Relaxed structures from a DFT study of the Si vacancy at the Si core of the basal 30° Shockley partial in SiC (P63mc)

They can include metastable forms and reference structures, such as a clean host or a free molecule. Learned potentials proposed many of the starting structures, and made any amorphous part.

The defect in the dipole's cell (C448Si447, charge -1, net moment 1 μB), relaxed in r2SCAN:
895
Lattice="19.1785 -20.1684 -0.681 18.2296 20.1684 0.7312 0 0 12.3107" pbc="T T T"
C 20.718 -0.309 0.035
Si 17.15 0.311 0.046
C 15.398 -0.33 0.097
Si 11.87 0.264 0.052
C 17.271 -17.957 0.175
Si 20.833 -17.333 0.184
C 20.888 -15.442 0.24
Si 19.113 -14.809 0.249
Si 19.11 -4.727 0.238
C 19.057 -2.832 0.171
C 24.462 -2.778 0.217
Si 15.494 -2.22 0.201
Si 20.827 -2.197 0.152
C 26.093 -0.206 0.189
C 15.554 -15.434 0.271
C 19.142 -12.913 0.284
C 24.502 -12.927 0.311
Si 15.585 -12.29 0.317
Si 20.926 -12.289 0.287
C 15.593 -10.404 0.322
C 20.933 -10.397 0.302
Si 17.37 -9.772 0.301
Si 22.715 -9.76 0.325
C 17.363 -7.879 0.287
C 22.707 -7.859 0.322
Si 15.583 -7.262 0.301
Si 20.921 -7.241 0.289
C 15.563 -5.376 0.276
C 20.9 -5.351 0.251
Si 13.783 -4.757 0.315
Si 24.487 -4.676 0.292
C 13.743 -2.864 0.28
Si 10.25 -2.32 0.339
Si 26.269 -2.067 0.271
C 13.807 -12.904 0.357
C 10.258 -10.395 0.426
C 26.288 -10.403 0.385
Si 12.037 -9.778 0.373
Si 28.071 -9.765 0.45
C 12.033 -7.895 0.356
Si 10.253 -7.289 0.417
Si 26.286 -7.206 0.395
C 10.249 -5.416 0.422
C 26.282 -5.3 0.368
C 28.066 -7.856 0.474
Si 8.479 -4.787 0.495
Si 29.883 -4.686 0.531
C 8.486 -2.908 0.535
C 31.666 -5.346 0.586
C 29.922 -2.8 0.585
Si 4.996 -2.223 0.646
Si 8.667 0.247 0.591
C 3.218 -2.845 0.659
Si 31.727 -2.173 0.667
C 5.073 -0.328 0.744
C 31.849 -0.284 0.811
Si 3.323 0.312 0.77
Si 35.413 0.32 0.82
Si 30.061 0.353 0.769
C 3.425 2.202 0.866
Si 7.05 2.787 0.935
Si 33.737 2.843 0.939
C 8.848 2.114 0.989
C 30.216 2.245 0.994
C 7.09 4.684 0.993
Si 5.303 5.338 0.96
Si 7.112 7.862 1.039
Si 28.497 2.938 1.111
Si 10.699 5.297 1.123
Si 32.017 5.372 1.055
C 10.69 7.212 1.124
C 28.491 4.814 1.163
Si 26.714 5.409 1.247
C 26.71 7.292 1.237
Si 12.473 7.855 1.207
Si 28.489 7.896 1.171
C 12.464 9.754 1.215
Si 24.927 10.395 1.229
C 24.928 12.278 1.223
Si 12.468 12.93 1.242
C 24.959 2.26 1.344
C 12.498 4.683 1.262
C 23.173 4.759 1.337
Si 16.078 5.35 1.334
C 16.052 7.247 1.287
C 21.382 7.267 1.317
Si 17.828 7.877 1.309
Si 23.154 7.894 1.29
C 17.817 9.766 1.294
C 23.149 9.775 1.269
Si 14.247 10.393 1.261
Si 19.596 10.399 1.294
C 14.25 12.293 1.278
C 19.602 12.293 1.298
Si 17.825 12.917 1.305
Si 23.158 12.907 1.269
C 17.85 14.806 1.333
C 23.173 14.79 1.299
Si 16.075 15.442 1.329
Si 21.408 15.43 1.333
C 14.342 2.189 1.431
C 19.705 2.216 1.447
Si 12.526 2.786 1.359
Si 17.92 2.837 1.441
Si 23.207 2.872 1.396
C 17.865 4.727 1.368
Si 21.401 5.375 1.355
C 16.127 17.335 1.385
Si 17.916 17.965 1.406
Si 25.025 0.358 1.523
C 18 19.86 1.484
C 18.062 -0.322 1.591
C 23.306 -0.297 1.591
Si 14.455 0.298 1.61
Si 19.812 0.32 1.558
C 19.931 -17.959 1.708
Si 18.165 -17.329 1.723
C 16.395 -2.847 1.74
C 21.73 -2.824 1.714
Si 18.154 -2.21 1.698
Si 23.504 -2.178 1.715
C 12.665 -0.353 1.7
C 18.217 -15.438 1.781
Si 16.446 -14.806 1.809
Si 21.792 -14.815 1.789
C 16.473 -12.912 1.846
C 21.82 -12.916 1.824
Si 18.252 -12.29 1.828
Si 23.607 -12.293 1.848
C 18.261 -10.401 1.838
Si 20.04 -9.766 1.838
C 14.695 -7.882 1.848
C 20.032 -7.871 1.829
Si 18.249 -7.252 1.82
C 18.227 -5.365 1.787
C 23.583 -5.331 1.828
Si 16.443 -4.74 1.798
Si 21.785 -4.716 1.786
Si 12.83 -2.236 1.812
Si 12.924 -12.28 1.907
C 12.928 -10.4 1.903
C 23.61 -10.396 1.869
Si 14.702 -9.773 1.864
Si 25.394 -9.758 1.914
C 25.388 -7.848 1.923
Si 12.914 -7.269 1.884
Si 23.6 -7.226 1.865
C 12.895 -5.381 1.87
Si 11.114 -4.761 1.945
Si 27.184 -4.659 1.916
C 27.198 -2.745 1.858
Si 9.364 -9.779 1.974
C 9.362 -7.901 1.962
Si 7.589 -7.279 2.022
Si 28.964 -7.22 2.03
C 7.598 -5.403 2.045
C 28.971 -5.32 2.044
C 11.068 -2.834 1.952
Si 5.838 -4.752 2.103
Si 32.572 -4.713 2.145
Si 7.665 -2.261 2.116
Si 29.02 -2.161 2.103
C 5.876 -2.857 2.16
C 32.622 -2.819 2.204
Si 2.345 -2.209 2.208
Si 34.419 -2.197 2.248
C 7.827 -0.369 2.195
C 2.418 -0.314 2.285
C 29.136 -0.271 2.311
C 34.508 -0.303 2.345
Si 0.663 0.319 2.304
Si 6.025 0.286 2.273
Si 27.469 0.482 2.267
Si 32.736 0.33 2.359
C 6.125 2.174 2.441
Si 4.343 2.82 2.423
C 32.844 2.22 2.473
Si 31.09 2.855 2.529
C 4.395 4.713 2.482
C 27.575 2.297 2.637
Si 9.782 2.727 2.621
C 9.792 4.645 2.626
C 31.127 4.748 2.599
Si 8.001 5.31 2.558
C 8.008 7.221 2.584
Si 29.37 5.406 2.685
C 29.377 7.289 2.701
Si 9.793 7.851 2.652
C 9.787 9.755 2.679
Si 11.569 10.395 2.744
Si 25.826 2.912 2.831
C 25.822 4.786 2.807
Si 13.397 5.33 2.803
C 13.375 7.231 2.762
C 24.043 7.281 2.828
Si 15.154 7.868 2.813
Si 25.819 7.898 2.78
C 15.143 9.76 2.807
C 20.485 9.771 2.833
C 25.815 9.774 2.76
Si 16.924 10.396 2.829
Si 22.262 10.401 2.812
C 11.568 12.301 2.768
C 16.929 12.293 2.84
C 22.267 12.29 2.811
Si 15.148 12.92 2.825
Si 20.494 12.915 2.838
C 11.608 2.135 2.901
C 15.192 4.713 2.874
C 20.524 4.738 2.907
Si 18.745 5.362 2.9
Si 24.051 5.395 2.856
C 18.72 7.256 2.856
Si 20.493 7.885 2.852
C 15.173 14.811 2.853
C 20.515 14.801 2.866
Si 18.746 15.437 2.881
C 18.793 17.33 2.935
C 17.039 2.206 2.99
C 22.344 2.232 2.96
Si 15.242 2.824 2.96
Si 20.572 2.848 2.975
C 15.406 -0.335 3.142
C 20.686 -0.313 3.127
C 26.001 -0.27 3.083
Si 17.154 0.31 3.105
Si 22.428 0.336 3.095
C 17.269 -17.955 3.25
Si 20.815 -2.2 3.233
Si 20.836 -17.333 3.259
C 15.554 -15.433 3.346
C 20.889 -15.442 3.317
Si 19.114 -14.809 3.325
C 20.896 -5.354 3.331
Si 19.106 -4.729 3.317
C 13.744 -2.868 3.337
C 19.049 -2.835 3.252
C 24.435 -2.798 3.291
Si 15.494 -2.223 3.266
Si 26.22 -2.136 3.319
Si 11.795 0.254 3.301
C 13.808 -12.905 3.433
C 19.142 -12.913 3.361
C 24.5 -12.924 3.389
Si 15.586 -12.289 3.393
Si 20.926 -12.289 3.364
C 15.593 -10.404 3.396
C 20.933 -10.398 3.38
Si 12.036 -9.778 3.449
Si 17.37 -9.772 3.378
Si 22.715 -9.762 3.402
C 12.033 -7.895 3.434
C 17.363 -7.879 3.363
C 22.706 -7.862 3.4
Si 15.584 -7.262 3.378
Si 20.92 -7.243 3.367
C 15.564 -5.377 3.351
C 26.277 -5.307 3.447
Si 13.784 -4.76 3.387
Si 24.474 -4.694 3.37
C 10.256 -10.393 3.503
C 26.288 -10.404 3.463
Si 28.071 -9.766 3.527
Si 10.253 -7.29 3.486
Si 26.283 -7.212 3.474
C 10.248 -5.418 3.493
C 28.066 -7.857 3.552
Si 8.476 -4.793 3.584
Si 29.883 -4.688 3.611
C 8.475 -2.919 3.645
Si 10.23 -2.318 3.599
C 31.665 -5.344 3.663
C 3.219 -2.845 3.73
C 29.917 -2.784 3.666
Si 4.998 -2.223 3.715
Si 31.729 -2.182 3.745
C 5.083 -0.327 3.788
Si 3.328 0.311 3.826
Si 8.595 0.261 3.841
C 31.805 -0.288 3.878
Si 35.413 0.322 3.891
Si 30.03 0.361 3.921
C 3.428 2.202 3.94
Si 7.036 2.802 4.02
Si 33.736 2.845 4.013
Si 5.3 5.343 4.038
C 8.813 2.137 4.085
C 30.184 2.239 4.066
C 7.082 4.695 4.073
Si 32.018 5.371 4.129
Si 7.111 7.861 4.117
C 10.22 -0.508 4.162
Si 28.446 2.885 4.187
C 28.472 4.773 4.224
Si 10.701 5.297 4.197
C 10.691 7.211 4.2
Si 28.486 7.9 4.246
C 12.504 4.688 4.333
Si 26.708 5.405 4.323
C 26.709 7.289 4.313
Si 12.473 7.854 4.284
C 12.464 9.754 4.293
C 23.149 9.776 4.346
Si 14.247 10.393 4.338
Si 24.927 10.396 4.306
C 24.929 12.28 4.3
Si 12.468 12.93 4.32
Si 23.158 12.907 4.345
C 24.988 2.258 4.414
Si 12.539 2.796 4.431
C 17.864 4.725 4.448
C 23.179 4.754 4.414
Si 16.077 5.349 4.413
Si 21.404 5.373 4.432
C 16.052 7.246 4.365
C 21.383 7.266 4.394
Si 17.828 7.877 4.387
Si 23.155 7.895 4.368
C 17.817 9.766 4.372
Si 19.596 10.399 4.372
C 14.25 12.294 4.355
C 19.602 12.293 4.377
Si 17.825 12.917 4.383
C 17.85 14.806 4.41
C 23.173 14.791 4.372
Si 16.076 15.441 4.405
Si 21.408 15.431 4.408
C 14.359 2.191 4.504
C 19.701 2.215 4.531
Si 17.916 2.835 4.522
Si 23.219 2.865 4.472
C 16.128 17.335 4.46
Si 17.917 17.965 4.482
C 23.348 -0.291 4.636
Si 19.795 0.319 4.646
Si 25.095 0.365 4.569
C 17.999 19.86 4.559
C 18.04 -0.321 4.676
Si 14.541 0.297 4.673
C 19.934 -17.96 4.784
Si 18.166 -17.329 4.797
C 16.384 -2.843 4.82
C 21.729 -2.822 4.79
Si 18.145 -2.21 4.778
Si 23.501 -2.177 4.791
C 12.85 -0.368 4.758
C 18.217 -15.438 4.857
Si 16.446 -14.805 4.886
Si 21.789 -14.811 4.868
C 16.472 -12.911 4.923
C 21.818 -12.913 4.902
Si 18.252 -12.289 4.906
Si 23.606 -12.293 4.927
C 18.26 -10.401 4.916
C 23.61 -10.396 4.948
Si 14.707 -9.78 4.942
Si 20.039 -9.767 4.916
C 14.706 -7.895 4.926
C 20.03 -7.871 4.907
Si 18.247 -7.252 4.898
Si 23.598 -7.231 4.944
C 12.929 -5.42 4.947
C 18.223 -5.364 4.867
C 23.58 -5.339 4.908
Si 16.438 -4.738 4.877
Si 21.784 -4.717 4.864
C 27.186 -2.737 4.922
Si 12.876 -2.263 4.886
Si 12.922 -12.281 4.981
C 12.927 -10.4 4.98
Si 25.394 -9.759 4.993
C 9.365 -7.894 5.04
C 25.387 -7.85 5.003
Si 12.931 -7.289 4.961
Si 11.155 -4.84 5.019
Si 27.183 -4.659 4.992
C 11.168 -3.01 5.022
Si 9.366 -9.775 5.052
Si 7.588 -7.281 5.101
Si 28.964 -7.221 5.107
C 7.59 -5.407 5.125
C 28.971 -5.318 5.122
Si 5.828 -4.758 5.181
Si 32.576 -4.717 5.222
C 5.843 -2.871 5.239
Si 7.602 -2.253 5.198
Si 29.012 -2.144 5.207
C 32.628 -2.822 5.277
Si 2.352 -2.209 5.285
Si 34.424 -2.199 5.322
C 7.615 -0.359 5.294
C 2.438 -0.313 5.36
C 34.511 -0.303 5.408
Si 0.673 0.318 5.377
Si 5.928 0.302 5.365
Si 32.747 0.332 5.424
C 29.141 -0.257 5.467
C 6.101 2.188 5.521
C 32.839 2.222 5.54
Si 4.333 2.831 5.503
Si 31.084 2.859 5.606
C 4.389 4.72 5.56
Si 8.003 5.311 5.635
Si 9.8 2.74 5.688
C 9.797 4.652 5.703
C 31.124 4.749 5.669
Si 29.365 5.402 5.747
C 8.008 7.222 5.662
Si 9.793 7.85 5.73
C 27.582 2.359 5.763
C 13.374 7.229 5.841
C 29.375 7.285 5.768
C 9.787 9.755 5.756
C 25.816 9.776 5.837
Si 11.569 10.395 5.821
C 11.568 12.302 5.845
C 10.245 -0.516 5.902
Si 25.834 2.922 5.918
C 25.82 4.794 5.887
Si 13.395 5.326 5.885
Si 24.052 5.397 5.935
C 18.722 7.255 5.933
C 24.042 7.283 5.905
Si 15.154 7.866 5.891
Si 20.495 7.884 5.93
Si 25.819 7.899 5.858
C 15.143 9.76 5.884
C 20.486 9.771 5.91
Si 16.924 10.396 5.907
Si 22.263 10.401 5.89
C 16.93 12.292 5.917
C 22.268 12.291 5.889
Si 15.149 12.919 5.903
Si 20.495 12.915 5.915
C 15.175 14.809 5.929
C 20.517 14.802 5.943
C 11.639 2.153 5.961
C 22.361 2.229 6.038
Si 15.238 2.822 6.042
C 15.191 4.712 5.956
C 20.529 4.736 5.985
Si 18.748 5.36 5.978
Si 18.747 15.437 5.958
C 18.796 17.332 6.011
C 25.937 -0.291 6.109
C 17.037 2.206 6.074
Si 20.582 2.846 6.052
C 20.711 -0.312 6.199
Si 11.87 0.264 6.208
Si 17.152 0.311 6.207
Si 22.463 0.334 6.163
Si 27.582 0.544 6.156
C 17.269 -17.955 6.322
Si 20.833 -17.333 6.339
C 19.053 -2.834 6.328
Si 20.82 -2.2 6.311
C 15.399 -0.331 6.256
C 15.553 -15.432 6.42
C 20.887 -15.442 6.395
Si 19.112 -14.809 6.404
C 19.142 -12.913 6.439
Si 20.925 -12.289 6.443
C 17.363 -7.879 6.443
Si 20.92 -7.243 6.446
C 15.564 -5.376 6.433
C 20.897 -5.353 6.41
Si 19.107 -4.728 6.394
Si 24.472 -4.697 6.448
C 13.744 -2.864 6.437
C 24.428 -2.804 6.365
Si 15.495 -2.22 6.358
Si 26.207 -2.141 6.386
C 13.806 -12.904 6.508
C 24.502 -12.927 6.467
Si 15.584 -12.289 6.471
C 15.593 -10.404 6.477
C 20.933 -10.398 6.458
C 26.288 -10.404 6.541
Si 12.037 -9.778 6.528
Si 17.37 -9.772 6.456
Si 22.714 -9.761 6.481
C 12.033 -7.895 6.512
C 22.706 -7.862 6.48
Si 15.583 -7.262 6.456
C 26.278 -5.301 6.525
Si 13.783 -4.757 6.471
Si 10.25 -2.32 6.494
C 10.258 -10.396 6.579
Si 28.071 -9.766 6.605
C 28.066 -7.855 6.629
Si 10.253 -7.289 6.573
Si 26.284 -7.21 6.552
C 10.25 -5.416 6.578
C 31.671 -5.348 6.741
Si 8.479 -4.787 6.651
Si 29.891 -4.694 6.69
C 8.486 -2.908 6.69
C 29.936 -2.799 6.737
Si 8.667 0.247 6.747
C 3.218 -2.845 6.814
Si 4.996 -2.223 6.802
Si 31.75 -2.188 6.823
C 5.073 -0.328 6.899
Si 3.323 0.312 6.924
C 31.884 -0.295 6.952
Si 30.145 0.344 7.02
Si 35.418 0.322 6.963
C 3.425 2.202 7.021
C 8.848 2.114 7.144
C 30.205 2.244 7.148
Si 7.05 2.787 7.091
Si 33.736 2.846 7.087
C 7.09 4.685 7.149
Si 5.303 5.338 7.116
Si 32.016 5.373 7.205
Si 7.112 7.862 7.195
Si 28.481 2.961 7.282
C 28.491 4.821 7.307
Si 10.699 5.297 7.279
C 10.69 7.212 7.279
Si 28.489 7.896 7.323
C 12.498 4.683 7.418
Si 26.712 5.413 7.403
C 16.053 7.246 7.442
C 26.709 7.293 7.391
Si 12.473 7.855 7.362
Si 23.156 7.893 7.447
C 12.464 9.754 7.37
C 17.818 9.766 7.449
C 23.15 9.775 7.424
Si 14.248 10.392 7.416
Si 19.596 10.399 7.45
Si 24.927 10.395 7.385
C 14.252 12.292 7.433
C 24.928 12.278 7.379
Si 12.47 12.928 7.398
Si 23.158 12.906 7.425
C 25.005 2.251 7.5
Si 12.526 2.786 7.515
C 17.868 4.725 7.525
C 23.185 4.751 7.493
Si 16.08 5.349 7.49
Si 21.409 5.37 7.511
C 21.385 7.264 7.472
Si 17.829 7.876 7.465
C 19.602 12.293 7.454
Si 17.825 12.917 7.461
C 17.85 14.806 7.487
C 23.173 14.79 7.454
Si 16.076 15.441 7.483
Si 21.408 15.431 7.488
C 16.129 17.336 7.536
C 14.342 2.189 7.587
C 19.712 2.215 7.608
Si 17.924 2.836 7.599
Si 23.233 2.861 7.555
Si 17.917 17.965 7.558
C 18.002 19.86 7.63
C 23.359 -0.298 7.732
Si 19.826 0.321 7.726
Si 25.094 0.352 7.669
C 18.072 -0.321 7.754
Si 14.455 0.298 7.767
C 19.93 -17.959 7.862
Si 18.163 -17.33 7.876
C 18.215 -15.439 7.935
Si 21.792 -14.815 7.945
C 18.228 -5.363 7.945
Si 21.786 -4.715 7.944
C 16.398 -2.846 7.897
C 21.734 -2.821 7.87
Si 18.157 -2.209 7.857
Si 23.51 -2.182 7.876
C 12.665 -0.353 7.856
Si 16.444 -14.807 7.963
C 16.471 -12.913 8
C 21.819 -12.916 7.979
Si 18.251 -12.29 7.983
Si 23.607 -12.292 8.004
C 18.261 -10.401 7.993
C 23.61 -10.396 8.026
Si 14.703 -9.773 8.02
Si 20.039 -9.766 7.995
C 14.695 -7.881 8.004
C 20.032 -7.87 7.986
Si 12.914 -7.269 8.039
Si 18.25 -7.252 7.977
Si 23.599 -7.227 8.024
C 12.895 -5.381 8.025
C 23.583 -5.334 7.989
Si 16.444 -4.739 7.955
C 27.208 -2.719 7.993
Si 12.83 -2.235 7.968
Si 12.924 -12.279 8.061
C 12.929 -10.399 8.058
Si 9.366 -9.781 8.129
Si 25.394 -9.757 8.071
C 9.363 -7.902 8.117
C 25.389 -7.847 8.081
Si 11.114 -4.761 8.101
Si 27.191 -4.649 8.07
C 11.068 -2.834 8.108
Si 7.589 -7.28 8.178
Si 28.964 -7.219 8.186
C 7.598 -5.403 8.2
C 28.974 -5.319 8.199
Si 5.837 -4.752 8.258
Si 32.577 -4.717 8.304
C 5.875 -2.857 8.315
Si 7.664 -2.261 8.271
Si 29.062 -2.155 8.287
C 7.826 -0.369 8.35
C 32.632 -2.823 8.36
Si 2.344 -2.209 8.363
Si 34.428 -2.198 8.402
C 2.417 -0.314 8.44
Si 6.024 0.286 8.429
C 34.537 -0.305 8.488
Si 0.662 0.318 8.457
Si 32.78 0.332 8.515
Si 27.67 0.54 8.533
C 29.311 -0.296 8.559
C 6.125 2.174 8.596
C 32.856 2.224 8.617
Si 4.342 2.819 8.578
C 4.394 4.713 8.637
Si 31.101 2.862 8.692
C 31.131 4.754 8.747
Si 8.001 5.31 8.713
C 8.008 7.221 8.739
C 27.636 2.365 8.849
Si 9.782 2.727 8.776
C 9.792 4.645 8.781
Si 29.374 5.412 8.839
Si 9.793 7.851 8.808
C 9.787 9.756 8.834
C 13.376 7.231 8.917
C 29.379 7.293 8.852
Si 25.821 7.896 8.938
C 25.816 9.773 8.916
Si 11.569 10.396 8.899
C 11.569 12.301 8.923
Si 25.871 2.91 9.005
C 15.192 4.713 9.029
C 25.833 4.787 8.964
Si 13.397 5.33 8.959
Si 24.061 5.391 9.015
C 18.722 7.254 9.011
C 24.045 7.279 8.984
Si 15.155 7.867 8.969
Si 20.496 7.883 9.008
C 15.143 9.76 8.962
C 20.486 9.77 8.988
Si 16.925 10.396 8.985
Si 22.262 10.4 8.967
C 16.93 12.292 8.995
C 22.267 12.29 8.967
Si 15.15 12.919 8.981
Si 20.494 12.915 8.993
C 15.176 14.809 9.008
C 20.515 14.802 9.021
Si 18.745 15.437 9.036
C 11.608 2.135 9.056
C 17.039 2.206 9.145
C 22.371 2.228 9.117
Si 15.242 2.824 9.115
Si 20.589 2.844 9.131
C 20.532 4.734 9.063
Si 18.75 5.359 9.056
C 18.791 17.331 9.089
C 26.101 -0.238 9.226
C 15.408 -0.334 9.298
C 20.735 -0.308 9.291
Si 17.156 0.31 9.262
Si 22.503 0.335 9.268
C 17.271 -17.957 9.405
Si 20.833 -17.334 9.415
C 19.06 -2.83 9.41
C 24.458 -2.782 9.441
Si 15.495 -2.223 9.422
Si 20.831 -2.196 9.394
C 15.555 -15.434 9.501
C 20.888 -15.443 9.473
Si 19.112 -14.81 9.481
C 19.141 -12.913 9.517
C 24.5 -12.924 9.545
Si 15.585 -12.289 9.548
Si 20.925 -12.289 9.52
C 20.933 -10.398 9.535
Si 17.37 -9.772 9.533
C 17.363 -7.879 9.519
Si 15.584 -7.262 9.534
Si 20.921 -7.241 9.525
C 15.564 -5.376 9.507
C 20.9 -5.35 9.49
Si 13.784 -4.759 9.543
Si 19.11 -4.726 9.474
Si 24.485 -4.681 9.525
C 13.745 -2.868 9.493
Si 26.255 -2.111 9.478
Si 11.794 0.254 9.456
C 13.808 -12.903 9.588
C 15.594 -10.404 9.552
C 26.288 -10.403 9.618
Si 12.037 -9.779 9.605
Si 22.715 -9.761 9.559
C 12.034 -7.895 9.589
C 22.707 -7.86 9.558
Si 10.253 -7.291 9.641
Si 26.287 -7.203 9.63
C 10.248 -5.418 9.648
C 26.285 -5.294 9.602
C 10.258 -10.394 9.659
Si 28.071 -9.764 9.683
C 28.067 -7.855 9.707
Si 8.476 -4.793 9.74
C 31.67 -5.349 9.82
Si 29.889 -4.69 9.773
C 8.474 -2.919 9.801
C 29.935 -2.808 9.826
Si 10.23 -2.318 9.754
C 3.218 -2.844 9.886
Si 4.997 -2.223 9.871
Si 31.743 -2.174 9.906
C 5.081 -0.327 9.943
C 31.91 -0.288 10.027
Si 3.326 0.311 9.982
Si 8.594 0.261 9.996
Si 30.14 0.341 10.124
Si 35.419 0.32 10.051
C 3.427 2.201 10.096
C 8.812 2.138 10.241
C 30.238 2.246 10.224
Si 7.036 2.802 10.175
Si 33.739 2.844 10.17
C 7.082 4.695 10.228
Si 5.299 5.343 10.194
C 10.219 -0.508 10.317
Si 32.018 5.373 10.286
Si 7.111 7.862 10.273
Si 28.502 2.894 10.375
C 28.496 4.798 10.387
Si 10.701 5.298 10.353
C 10.691 7.212 10.355
Si 12.473 7.854 10.439
Si 28.489 7.897 10.404
C 12.464 9.754 10.448
C 12.504 4.688 10.488
Si 26.721 5.4 10.485
C 16.052 7.245 10.52
C 21.386 7.263 10.55
C 26.712 7.287 10.47
Si 17.828 7.876 10.542
Si 23.157 7.893 10.524
C 17.817 9.766 10.527
C 23.15 9.775 10.501
Si 14.248 10.392 10.494
Si 19.596 10.399 10.527
Si 24.928 10.396 10.462
C 14.252 12.292 10.511
C 19.602 12.293 10.532
C 24.929 12.279 10.455
Si 12.47 12.929 10.476
Si 17.825 12.917 10.539
Si 23.158 12.907 10.5
C 23.173 14.791 10.527
C 25.021 2.265 10.576
Si 12.539 2.796 10.586
Si 23.245 2.857 10.632
C 17.865 4.725 10.602
C 23.188 4.75 10.57
Si 16.078 5.348 10.568
Si 21.411 5.369 10.588
C 17.85 14.806 10.566
Si 16.076 15.442 10.562
Si 21.408 15.431 10.563
C 16.128 17.336 10.618
Si 17.917 17.965 10.639
C 14.358 2.191 10.659
C 19.705 2.215 10.681
Si 17.919 2.834 10.675
C 18.002 19.859 10.717
C 18.049 -0.319 10.828
C 23.463 -0.275 10.828
Si 14.54 0.297 10.828
Si 19.81 0.32 10.797
Si 25.285 0.396 10.823
C 19.933 -17.96 10.941
C 21.754 -2.81 10.948
Si 18.15 -2.208 10.933
C 12.849 -0.367 10.912
Si 18.165 -17.331 10.956
C 18.216 -15.44 11.014
Si 16.445 -14.807 11.043
Si 21.789 -14.811 11.023
C 18.224 -5.363 11.021
Si 16.439 -4.737 11.032
Si 21.795 -4.708 11.02
C 16.387 -2.842 10.975
Si 12.875 -2.262 11.041
Si 23.542 -2.162 10.958
C 16.471 -12.912 11.079
C 21.818 -12.913 11.057
Si 12.924 -12.28 11.14
Si 18.251 -12.29 11.061
Si 23.606 -12.292 11.082
C 12.929 -10.399 11.136
C 18.26 -10.401 11.071
C 23.611 -10.396 11.103
Si 14.707 -9.779 11.097
Si 20.039 -9.767 11.072
Si 25.395 -9.756 11.148
C 14.706 -7.895 11.081
C 20.03 -7.871 11.063
Si 12.931 -7.289 11.117
Si 18.248 -7.251 11.054
Si 23.602 -7.223 11.1
C 12.928 -5.42 11.102
C 23.59 -5.328 11.063
C 27.195 -2.707 11.085
Si 9.367 -9.776 11.207
C 9.365 -7.894 11.196
C 25.39 -7.846 11.156
Si 11.155 -4.84 11.174
Si 27.188 -4.631 11.153
C 11.168 -3.01 11.177
Si 7.588 -7.281 11.257
Si 28.962 -7.217 11.264
C 7.59 -5.407 11.28
C 28.969 -5.318 11.278
Si 5.828 -4.758 11.337
Si 29.031 -2.071 11.348
Si 32.574 -4.714 11.381
C 5.843 -2.871 11.395
C 32.627 -2.822 11.441
Si 7.601 -2.253 11.353
Si 2.351 -2.209 11.442
C 7.614 -0.359 11.45
Si 34.422 -2.197 11.484
C 2.437 -0.314 11.517
Si 0.671 0.317 11.537
Si 5.928 0.302 11.52
C 29.285 -0.276 11.56
C 34.526 -0.305 11.579
Si 32.762 0.327 11.598
C 6.101 2.188 11.676
C 32.856 2.221 11.705
Si 4.332 2.831 11.658
C 4.388 4.72 11.715
Si 9.8 2.74 11.843
Si 31.102 2.862 11.766
C 31.132 4.754 11.831
Si 8.003 5.311 11.79
C 8.009 7.222 11.817
C 27.62 2.471 11.919
C 9.797 4.652 11.858
Si 29.372 5.407 11.911
C 29.378 7.29 11.932
Si 9.793 7.851 11.885
C 9.787 9.755 11.911
C 25.824 4.791 12.048
Si 13.394 5.326 12.039
C 13.374 7.229 11.996
Si 15.154 7.867 12.046
Si 25.821 7.897 12.014
C 15.143 9.759 12.04
C 25.817 9.775 11.993
Si 11.568 10.396 11.977
Si 22.263 10.401 12.045
C 11.567 12.302 12
C 22.268 12.291 12.044
C 10.245 -0.516 12.057
C 11.639 2.154 12.116
Si 25.858 2.898 12.087
C 15.19 4.713 12.11
C 20.528 4.736 12.138
Si 18.748 5.361 12.132
Si 24.056 5.394 12.092
C 18.721 7.256 12.088
C 24.043 7.282 12.062
Si 20.495 7.884 12.085
C 20.486 9.771 12.065
Si 16.924 10.396 12.062
C 16.93 12.292 12.073
Si 15.149 12.919 12.059
Si 20.494 12.915 12.071
C 15.174 14.81 12.086
C 20.516 14.803 12.099
Si 18.747 15.438 12.114
C 17.036 2.206 12.226
C 22.357 2.23 12.186
Si 15.238 2.823 12.195
Si 20.581 2.846 12.203
C 18.796 17.332 12.168
Si 22.477 0.335 12.314
